Relaxed surfaces of CuNbFO3 (P-1)

Miller indices refer to the conventional cell with roughly a = 4.8 Å, b = 5.9 Å, c = 5.0 Å, alpha = 91.7°, beta = 92.5°, gamma = 82.8°. A slab's termination, or an adsorbate's site, needn't be the most stable one. Unless it was free, the lattice is the bulk crystal's, which may come from another functional.

A (101) slab (16 Cu, 16 F, 16 Nb and 48 O atoms), relaxed in r2SCAN+rVV10:
96
Lattice="5.7924 0 0 1.4327 13.8912 0 0 0 29.5979" pbc="T T F"
F 4.155 0.742 7.3
F 4.872 7.688 7.299
O 5.094 2.966 8.567
O 5.81 9.912 8.567
Cu 4.486 4.661 8.944
Cu 5.203 11.607 8.943
Nb 4.834 1.222 8.987
O 5.839 6.001 9.03
Nb 5.551 8.168 8.987
O 6.556 12.947 9.03
O 2.911 5.562 9.188
O 3.628 12.507 9.188
O 0.694 0.966 9.976
O 1.411 7.912 9.976
O 3.485 1.197 10.268
Nb 1.498 5.81 10.271
O 4.201 8.143 10.268
Nb 2.214 12.755 10.271
Cu 2.04 2.386 10.625
Cu 2.756 9.332 10.625
O 1.057 4.001 10.791
O 1.774 10.947 10.791
F 3.957 3.835 10.967
F 4.674 10.781 10.967
O 5.64 6.057 11.792
O 6.356 13.003 11.792
F 2.569 6.165 11.989
F 3.285 13.111 11.989
Cu 3.893 0.676 12.182
Cu 4.609 7.622 12.182
Nb 5.297 4.279 12.423
Nb 6.013 11.224 12.423
O 5.486 2.236 12.49
O 6.203 9.182 12.49
O 2.508 1.911 12.6
O 3.225 8.857 12.6
O 0.961 4.112 13.626
O 1.677 11.058 13.626
O 3.96 4.431 13.709
O 4.677 11.377 13.709
Nb 1.092 2.079 13.768
Nb 1.808 9.024 13.768
Cu 2.516 5.668 13.995
Cu 3.232 12.614 13.995
F 3.801 0.177 14.142
F 4.517 7.122 14.142
O 0.744 0.279 14.325
O 1.461 7.224 14.325
O 5.283 2.334 15.273
O 5.999 9.28 15.273
F 2.227 2.436 15.456
F 2.943 9.382 15.456
Cu 4.228 3.89 15.603
Cu 4.944 10.836 15.603
Nb 4.936 0.534 15.83
Nb 5.652 7.48 15.83
O 2.783 5.127 15.889
O 3.5 12.073 15.889
O 5.783 5.446 15.972
O 6.499 12.392 15.972
O 3.519 0.702 16.998
O 4.235 7.648 16.998
O 0.541 0.377 17.108
O 1.258 7.322 17.108
Nb 1.447 5.28 17.175
Nb 2.164 12.226 17.175
Cu 2.135 1.937 17.416
Cu 2.851 8.882 17.415
F 4.175 3.393 17.609
F 4.892 10.339 17.609
O 1.104 3.501 17.806
O 1.82 10.447 17.806
F 2.786 5.724 18.631
F 3.503 12.669 18.631
O 5.686 5.557 18.807
O 6.403 12.503 18.807
Cu 3.988 0.227 18.973
Cu 4.704 7.172 18.973
O 2.543 1.416 19.33
Nb 5.246 3.749 19.327
O 3.259 8.361 19.33
Nb 5.963 10.694 19.327
O 5.333 1.647 19.622
O 6.05 8.593 19.622
O 3.833 3.997 20.41
O 4.549 10.942 20.41
Nb 1.193 1.391 20.611
O 0.905 3.557 20.568
Nb 1.909 8.336 20.611
O 1.621 10.503 20.568
Cu 2.258 4.898 20.654
Cu 2.974 11.843 20.654
O 1.65 6.593 21.031
O 2.366 13.538 21.031
F 1.872 1.871 22.298
F 2.589 8.816 22.298
